Relaxed structures: amorphous Ga25Si25S28Se22

A learned potential made each cell by melting and quenching, and DFT then relaxed it at 0 K.

A cell of the glass, with its volume free (Ga24S27Se21Si24), relaxed in r2SCAN+rVV10:
96
Lattice="13.1095 0 0 0 13.1095 0 0 0 13.1095" pbc="T T T"
S 4.532 0.973 0.098
Ga 5.721 10.214 0.055
Ga 1.366 9.328 0.188
S 6.453 7.699 0.287
S 11.127 1.808 0.638
Si 12.625 10.863 0.611
Si 12.2 6.327 0.664
Se 6.666 4.028 0.935
S 9.382 9.68 0.891
Si 3.513 10.06 1.027
S 0.61 12.738 1.357
Si 7.516 10.344 1.723
Se 10.167 5.496 1.762
Se 0.712 7.275 1.825
Ga 4.998 2.33 1.959
Se 2.541 2.933 2.115
Si 10.851 10.546 2.205
Ga 7.773 12.6 2.286
Ga 2.777 5.458 2.357
Si 5.764 7.731 2.375
S 3.773 8.475 2.494
Ga 2.482 11.609 2.53
Se 10.259 12.74 2.648
S 8.878 2.533 3.307
Ga 6.025 0.769 3.492
Si 4.86 5.943 3.552
Se 7.136 9.047 3.574
Si 10.248 4.13 3.803
Se 1.323 9.92 3.831
Se 12.266 3.278 4.133
S 10.906 7.627 4.321
Se 4.09 12.381 4.257
Si 10.906 9.7 4.434
Se 6.15 4.292 4.488
S 1.76 5.663 4.617
S 0.924 0.748 5.017
Ga 10.273 12.718 5.136
Si 8.893 1.549 5.275
S 9.461 5.233 5.432
Si 12.884 10.366 5.381
Ga 3.594 6.739 5.463
S 9.41 10.652 5.636
Si 2.804 0.284 5.904
Se 6.829 0.582 5.853
Ga 0.003 4.824 5.869
Si 12.543 12.602 5.97
Ga 11.706 6.806 6.317
S 3.809 8.851 6.267
S 3.468 2.274 6.403
Si 6.042 5.369 6.521
S 7.011 7.253 6.486
Ga 9.18 3.365 6.729
Se 0.236 8.744 7.035
S 4.143 5.441 7.344
Ga 5.561 2.005 7.408
Si 5.514 8.531 7.446
Ga 1.227 3.227 7.508
Se 2.611 11.836 7.642
S 6.435 10.443 7.783
Se 7.108 3.862 7.994
Se 11.096 3.099 8.148
S 10.292 7.125 8.211
Ga 0.129 12.627 8.209
Ga 11.895 8.717 9.012
S 0.878 1.497 9.18
Ga 10.726 5.2 9.502
Ga 2.796 0.217 9.579
Se 1.839 4.846 9.621
Se 5.294 7.885 9.63
Se 11.765 11.234 9.578
Se 8.535 0.256 9.66
Se 4.853 1.412 9.653
Si 6.466 9.833 9.845
Ga 10.185 2.011 10.268
Si 12.915 5.427 10.583
Se 8.518 9.482 10.717
S 5.394 4.695 10.865
Si 12.945 7.709 10.901
Si 9.172 4.105 11.063
S 5.445 11.196 11.092
S 1.699 8.58 11.173
Ga 6.882 1.122 11.287
S 2.104 12.199 11.423
Ga 3.111 4.098 11.621
Ga 9.068 11.67 11.581
Si 6.985 3.497 11.761
Si 11.872 1.054 11.872
Si 11.438 11.83 11.863
S 11.349 7.732 12.396
Si 1.034 0.617 12.49
S 12.82 4.56 12.617
Ga 5.331 5.806 12.917
S 7.907 0.004 13.024
Si 2.751 2.153 13.023
Ga 10.435 3.802 13.032
S 3.109 5.932 13.067

A cell of the glass, with its volume free (Ga26S29Se23Si26), relaxed in r2SCAN+rVV10:
104
Lattice="13.8196 0 0 0 13.8196 0 0 0 13.8196" pbc="T T T"
Se 11.374 3.781 0.424
Si 0.428 10.191 0.376
Ga 8.484 0.139 0.598
Ga 2.782 9.725 0.626
Se 7.59 2.538 0.7
Si 2.501 6.102 0.715
Ga 0.205 6.457 0.869
Se 7.119 9.598 0.886
Ga 5.864 7.46 1.426
Si 11.944 5.758 1.721
Ga 10.365 7.579 1.669
S 3.773 2.89 1.794
Ga 10.539 13.337 1.831
Si 0.47 0.321 2.043
Ga 9.453 3.384 1.998
Se 6.732 13.506 2.412
Si 3.449 4.901 2.505
Si 13.261 10.496 2.494
S 2.515 13.643 2.549
S 9.672 11.287 2.797
Si 12.671 12.718 2.815
S 0.393 2.277 2.858
Si 11.093 9.583 2.857
S 3.429 10.125 2.855
Ga 7.303 10.989 2.897
Si 2.475 1.88 3.134
Se 8.605 6.902 3.223
Se 9.985 1.43 3.508
Ga 4.968 6.433 3.536
S 1.617 4.984 3.652
Si 9.797 5.025 3.719
S 11.942 5.098 3.756
Si 7.782 1.05 4.043
S 6.631 2.873 4.102
Ga 1.226 10.229 4.117
Si 3.519 8.334 4.227
S 1.487 8.069 4.748
S 11.156 8.964 4.915
Si 6.994 10.078 5.03
S 3.153 2.179 5.15
Ga 5.211 12.568 5.059
Se 12.135 12.953 5.127
Si 2.069 4 5.475
S 6.253 5.995 5.475
Si 7.29 4.147 5.736
S 9.413 4.41 5.717
Ga 8.478 7.97 5.664
Ga 4.878 9.453 5.843
S 1.931 11.555 5.869
Se 7.646 0.111 6.064
Ga 10.848 10.93 6.061
Ga 8.496 11.599 6.087
S 0.193 3.349 6.284
S 3.112 5.432 6.656
Ga 0.138 12.5 6.665
Se 12.808 6.692 7.181
Se 7.083 3.165 7.777
Si 0.003 4.772 7.851
S 4.613 9.174 8.011
Se 10.917 2.416 8.321
S 7.821 11.781 8.402
Si 11.502 10.821 8.472
Si 2.205 4.998 8.556
Se 9.082 6.936 8.712
Si 12.951 12.685 8.869
Ga 11.497 7.021 9.112
Ga 5.846 10.653 9.104
Ga 7.713 4.877 9.328
S 3.252 3.318 9.372
Si 12.52 3.644 9.369
Si 9.438 10.927 9.529
Si 11.98 0.888 9.707
Se 5.821 6.209 9.73
Se 4.938 12.748 9.723
S 12.32 9.174 9.819
Se 2.531 6.495 10.232
Ga 8.544 8.827 10.169
S 13.576 2.169 10.443
S 1.909 10.547 10.353
Si 4.183 4.877 10.512
Si 0.533 12.204 10.706
Se 12.134 5.437 10.89
S 6.388 9.357 10.979
Si 3.257 12.059 11
S 2.009 13.752 11.083
S 8.635 3.715 11.174
Se 10.656 0.641 11.506
Ga 9.763 12.257 11.478
Ga 11.688 9.339 12.095
S 9.498 8.64 12.236
Ga 10.205 4.984 12.379
Se 7.556 12.915 12.401
Se 4.671 3.805 12.466
Ga 6.995 4.139 12.73
Ga 6.367 10.825 12.783
Ga 13.454 12.099 12.921
S 13.497 8.401 13.141
S 11.213 11.315 13.097
Se 1.237 4.752 13.236
Se 4.082 11.587 13.193
S 7.193 6.375 13.416
Si 9.277 6.894 13.474
Se 3.885 7.723 13.547
Se 13.625 0.536 13.733

A cell of the glass, with its volume free (Ga24S27Se21Si24), relaxed in r2SCAN+rVV10:
96
Lattice="13.2874 0 0 0 13.2874 0 0 0 13.2874" pbc="T T T"
S 3.826 0.64 0.007
Si 6.913 4.976 0.203
Se 8.778 0.544 0.517
Ga 10.646 7.308 0.569
Si 3.658 2.728 0.734
Si 11.139 0.731 0.768
S 11.777 12.029 0.948
Ga 0.702 12.805 0.918
Si 1.522 3.306 1.441
Si 5.954 11.341 1.438
S 2.209 11.001 1.498
Si 3.869 12.452 1.553
S 6.206 9.281 2.029
S 7.097 4.656 2.278
Ga 0.369 1.492 2.352
S 11.384 1.953 2.429
Ga 5.003 3.68 2.494
Ga 7.581 12.784 2.552
S 13.198 6.212 2.674
Ga 9.834 7.633 2.975
Si 1.555 4.882 3.147
Se 3.741 5.765 3.198
Si 7.84 9.116 3.504
Si 3.699 0.147 3.597
S 8.782 11.115 3.77
Ga 1.995 10.631 3.878
Se 11.588 9.228 3.96
Si 1.426 0.49 4.192
Si 4.995 1.991 4.224
Si 13.215 7.703 4.212
S 1.91 8.45 4.324
Si 7.139 1.059 4.41
Se 4.304 11.407 4.672
S 0.504 11.975 4.841
Se 9.591 5.936 4.927
Se 8.956 2.251 4.99
Ga 1.141 3.994 5.362
Ga 4.343 6.071 5.569
Si 6.923 8.244 5.577
Se 12.135 3.392 5.798
S 6.35 4.894 5.933
S 4.824 8.263 5.896
S 1.693 1.709 6.019
Ga 8.627 11.593 6.033
Si 3.861 1.743 6.228
S 13.086 6.8 6.175
Si 11.368 5.472 6.372
S 6.971 13.239 6.366
Si 7.963 6.399 6.64
Se 10.799 12.143 6.746
Ga 4.598 12.812 6.703
Ga 11.344 9.25 7.013
Se 2.643 5.091 7.081
Se 7.895 9.637 7.231
Ga 8.12 2.186 7.263
Se 1.614 10.161 7.639
Si 6.252 3.701 7.786
Si 3.954 3.303 7.884
Se 10.749 5.439 8.472
Ga 12.213 3.209 8.678
S 4.625 11.809 8.726
Ga 10.14 12.823 8.947
Se 9.761 1.909 9.017
Si 2.539 11.572 9.184
S 3.749 7.563 9.379
Si 2.054 8.789 9.448
Ga 6.551 10.174 9.369
S 1.61 0.213 9.452
S 6.882 4.752 9.53
Ga 3.154 2.006 9.725
S 0.313 7.594 9.733
Se 7.968 12.28 9.86
S 5.372 1.41 10.122
Se 10.039 8.5 10.121
Se 11.865 11.695 10.376
Si 5.789 3.387 10.832
Se 1.754 3.776 10.777
S 2.329 10.393 10.932
Ga 6.016 9.213 11.636
Si 11.074 9.84 11.574
Ga 4.01 7.912 11.665
Ga 8.239 8.297 11.83
Ga 0.269 13.076 11.754
Si 0.321 7.443 11.861
Ga 3.859 4.026 12.028
S 11.983 1.72 12.249
Ga 8.315 11.962 12.246
Se 12.168 5.691 12.301
S 6.069 11.442 12.548
S 7.022 3.055 12.551
Se 8.715 6.025 12.569
Ga 0.222 3.64 12.748
S 12.827 9.283 12.677
S 2.13 7.382 12.916
Se 4.872 5.996 13.148
Se 9.465 10.032 13.25

A cell of the glass, with its volume free (Ga26S29Se23Si26), relaxed in r2SCAN+rVV10:
104
Lattice="13.5911 0 0 0 13.5911 0 0 0 13.5911" pbc="T T T"
Si 9.91 7.036 0.05
Si 2.608 7.467 0.076
S 7.945 11.762 0.259
S 2.874 0.102 0.698
S 10.379 1.21 0.696
Ga 12.053 6.297 0.811
Si 5.708 5.01 0.952
Ga 6.777 0.094 1.139
S 5.938 8.358 1.084
Ga 9.701 10.629 1.082
S 1.651 4.736 1.213
Si 0.781 6.722 1.32
Si 12.11 2.371 1.412
S 5.08 3.031 1.441
S 11.744 11.555 1.407
Ga 8.155 7.452 1.549
Si 4.315 6.863 1.574
Ga 4.616 12.592 1.588
Si 11.078 13.375 2.235
Ga 8.44 1.357 2.274
Se 11.493 4.349 2.281
S 7.434 5.415 2.285
S 0.698 9.521 2.914
S 12.662 1.046 2.975
Se 8.815 9.322 2.996
Ga 6.331 9.678 3.142
Si 1.404 7.61 3.329
S 3.554 7.188 3.558
Si 4.479 11.131 3.55
Ga 8.114 3.361 3.651
Se 9.4 13.136 3.658
S 1.182 12.651 4.237
S 3.444 1.396 4.414
Se 5.731 4.068 4.49
Ga 0.518 3.648 4.661
S 6.334 7.946 4.956
Ga 0.894 10.501 5.019
Se 10.405 6.651 5.123
Ga 5.478 12.483 5.22
Se 0.761 6.669 5.302
S 6.733 0.796 5.38
Si 5.098 2.102 5.527
Ga 3.218 10.134 5.53
Se 9.595 2.972 5.572
Se 12.055 10.205 5.625
Si 2.24 0.104 5.7
Ga 11.68 4.424 5.662
Ga 12.351 7.835 5.908
Se 7.667 11.126 5.922
Si 4.634 8.264 6.372
Si 7.409 8.918 6.617
Se 0.715 1.445 6.741
Si 5.547 4.752 6.71
Se 3.803 6.163 6.962
Se 3.678 12.359 6.989
Ga 9.199 7.359 7.145
S 10.307 13.024 7.063
S 4.834 2.898 7.501
Ga 8.899 3.521 7.823
Se 7.421 5.487 7.767
Si 8.642 12.033 7.824
S 5.86 8.847 8.07
Ga 11.849 10.201 8.128
Se 12.608 7.813 8.371
S 13.534 11.714 8.424
S 10.928 4.783 8.524
Se 7.112 13.477 8.89
Ga 10.711 0.381 9.129
Ga 1.121 2.066 9.089
Si 10.518 6.966 9.142
Se 1.2 4.479 9.155
Si 9.639 10.458 9.27
Si 8.671 1.657 9.384
S 3.156 1.216 9.829
Se 2.957 7.964 10.022
Si 12.705 1.141 10.171
Si 0.489 11.675 10.457
Se 2.794 11.652 10.547
S 5.638 3.733 10.667
Ga 11.045 4.455 10.837
Ga 8.426 9.051 10.92
Se 10.04 12.107 10.895
Se 7.533 6.699 10.964
Se 6.312 10.365 11.109
Si 3.774 2.686 11.201
Si 2.208 4.39 11.172
Si 2.181 9.651 11.339
S 11.316 2.311 11.384
Ga 7.541 2.449 11.361
S 0.047 9.796 11.406
Ga 7.616 12.41 11.377
S 13.276 13.223 11.648
Si 3.3 6.419 11.685
Si 9.209 5.439 12.043
Se 12.851 5.708 12.083
Ga 5.563 5.619 12.154
S 6.444 0.622 12.349
Se 10.229 9.113 12.678
Si 0.737 4.126 12.949
S 8.349 3.756 13.059
S 2.899 9.575 13.349
Ga 4.057 1.735 13.371
Ga 5.454 10.77 13.486
S 0.09 2.199 13.561

A cell of the glass, with its volume free (Ga24S27Se21Si24), relaxed in r2SCAN+rVV10:
96
Lattice="13.1357 0 0 0 13.1357 0 0 0 13.1357" pbc="T T T"
Si 6.254 11.464 0.013
Si 3.938 11.59 0.045
Ga 2.776 4.91 0.185
S 9.671 6.961 0.331
S 7.326 0.149 0.491
Si 12.551 9.795 0.529
Ga 5.267 8.143 0.656
Ga 9.343 12.167 0.725
Se 11.341 0.394 0.811
Se 12.418 4.346 0.937
Ga 5.06 2.316 1.43
Si 0.599 7.939 1.36
Se 6.179 4.661 1.512
Se 6.861 9.843 1.563
S 2.905 12.527 1.665
Se 2.665 2.98 1.906
Ga 10.933 5.878 1.959
Ga 11.959 11.44 2.193
Ga 2.593 8.904 2.282
Ga 6.246 0.58 2.741
S 4.616 7.865 2.968
S 9.635 11.209 2.978
Ga 4.619 5.644 3.121
Se 12.152 7.66 3.088
Si 3.133 11.04 3.241
Ga 12.12 2.679 3.326
Ga 5.571 11.374 3.331
Se 9.725 4.498 3.42
Si 2.949 4.118 3.879
S 8.189 1.099 4.009
S 12.679 12.146 4.194
S 0.905 4.361 4.518
S 9.069 8.201 4.464
Si 8.825 12.358 4.661
S 6.305 4.477 4.836
Si 1.56 11.913 4.791
Ga 0.162 6.487 4.951
Se 2.033 0.991 5.21
Ga 9.47 6.064 5.233
S 1.928 7.868 5.262
Se 7.031 11.055 5.468
Ga 10.578 2.037 5.609
Si 4.504 3.541 5.618
Si 7.828 8.879 5.989
Se 5.459 1.583 6.349
S 5.92 7.998 6.26
Si 7.729 5.024 6.471
S 12.158 9.425 6.525
Se 11.525 5.9 6.612
Se 10.181 12.604 6.567
Si 3.491 0.608 6.918
Si 1.024 8.846 6.942
Se 3.188 4.764 7.017
Si 1.71 11.085 6.984
Se 8.68 3.121 7.371
Se 3.913 11.541 7.36
Se 12.566 2.449 7.591
Si 6.398 6.459 7.709
Ga 11.225 7.979 7.978
Se 8.956 9.034 8.05
S 0.32 12.024 8.369
Si 4.427 5.791 8.674
Se 2.779 1.685 8.763
Si 0.644 0.923 8.907
Ga 10.723 3.168 8.933
Si 1.554 7.614 8.886
Ga 9.14 12.765 8.896
S 3.67 7.802 8.982
S 1.037 5.551 9.228
Se 6.906 12.081 9.349
Ga 7.538 7.487 9.46
S 9.6 1.565 10.176
S 8.444 5.425 10.224
S 5.867 2.596 10.349
Si 11.888 7.979 10.327
Se 10.767 11.444 10.299
S 0.763 8.845 10.419
Ga 4.788 4.669 10.792
S 0.119 1.338 10.899
S 11.538 4.233 10.918
Si 12.849 5.966 10.874
Ga 7.945 3.041 10.981
S 6.421 8.72 10.994
Si 7.211 10.694 11.138
Se 3.6 12.801 11.316
S 2.888 3.453 11.508
Ga 12.293 12.692 11.849
Si 9.371 10.618 11.985
Ga 9.68 5.132 12.11
Ga 4.48 1.792 12.204
Ga 10.786 8.746 12.347
S 0.615 11.112 12.481
S 8.735 3.331 13.043
Si 5.018 5.836 12.986
Si 0.632 5.959 13.12
S 3.431 9.458 13.051

A cell of the glass, with its volume free (Ga26S29Se23Si26), relaxed in r2SCAN+rVV10:
104
Lattice="13.6171 0 0 0 13.6171 0 0 0 13.6171" pbc="T T T"
Si 3.103 8.825 0.002
Se 0.897 8.18 0.077
Ga 1.779 0.522 0.342
S 4.602 7.336 0.323
Ga 10.71 13.023 0.37
Ga 7.039 12.754 0.538
Ga 12.388 2.823 0.667
Se 5.74 4.012 0.928
S 12.274 11.327 0.999
S 4.072 0.643 1.188
Se 3.245 10.758 1.246
Ga 0.907 12.168 1.39
S 0.885 2.323 1.64
Si 10.164 2.772 1.771
Si 0.786 7.262 2.186
Si 9.83 0.567 2.302
Se 2.264 5.563 2.26
Si 7.665 13.522 2.708
S 12.555 6.24 2.785
S 9.539 10.257 2.932
Se 8.942 4.362 3.025
Si 11.472 11.193 3.004
Ga 6.586 3.425 3.127
Se 6.785 8.422 3.473
Ga 4.055 7.475 3.604
S 1.184 8.836 3.599
Se 1.231 12.227 3.714
Si 0.711 2.368 3.87
Ga 0.65 4.803 3.937
Si 8.347 11.72 4.026
Si 11.056 13.259 4.018
Se 6.397 1.254 4.055
Si 12.901 9.777 4.154
S 5.313 5 4.299
Ga 13.275 0.288 4.469
Ga 11.871 7.649 4.549
S 2.754 2.148 4.678
Si 6.638 10.303 4.751
S 4.64 10.967 4.887
Ga 9.415 4.546 5.463
Se 9.686 6.964 5.465
Ga 7.307 7.553 5.657
Se 9.58 12.701 5.704
Si 1.179 5.85 6.037
Si 6.157 5.507 6.218
Se 3.025 7.166 6.289
Si 13.106 10.712 6.268
S 12.8 6.649 6.482
S 7.471 3.861 6.618
Si 2.257 1.804 6.741
Se 11.006 3.38 6.662
Se 13.331 12.941 6.755
S 1.169 9.661 6.965
Se 7.269 9.753 6.952
Ga 5.026 10.912 7.126
S 0.304 2.585 7.221
S 11.246 10.047 7.234
Se 4.937 13.286 7.682
Si 1.313 4.392 7.825
Ga 4.392 5.819 7.8
Ga 2.297 13.233 7.98
Se 3.428 3.432 8.117
Ga 11.799 7.951 8.259
Si 2.023 10.81 8.575
Ga 10.319 4.495 8.703
Se 9.46 6.808 8.745
S 3.909 9.805 8.703
Se 7.834 1.028 8.874
Ga 8.108 3.476 8.988
Ga 11.772 11.028 9.339
S 11.597 13.343 9.342
Ga 0.757 5.766 9.746
Ga 5.957 13.256 9.858
S 1.423 0.995 10.008
S 12.206 4.431 10.141
Si 0.321 10.282 10.124
Si 13.274 7.926 10.156
Si 4.398 6.081 10.254
Ga 9.565 0.195 10.374
Se 6.471 4.625 10.52
Se 10.049 9.998 10.62
S 6.8 11.304 10.558
Ga 8.162 6.401 10.819
Ga 13.219 13.507 11.053
Si 8.767 11.735 11.206
S 4.011 12.809 11.349
Se 2.526 5.502 11.394
S 10.34 2.04 11.539
S 3.65 9.332 11.639
Si 2.689 0.855 11.741
S 7.14 8.239 11.669
S 11.862 7.57 11.792
Si 5.095 7.721 11.835
S 3.922 2.61 11.866
S 0.437 11.512 11.873
Si 11.682 5.456 11.957
Si 11.92 1.021 12.705
Se 7.065 1.216 12.661
Se 9.443 5.331 12.668
Ga 8.946 2.836 13.289
S 13.09 4.785 13.344
S 8.888 11.578 13.372
Ga 4.764 12.214 13.548
Si 5.09 2.091 13.568
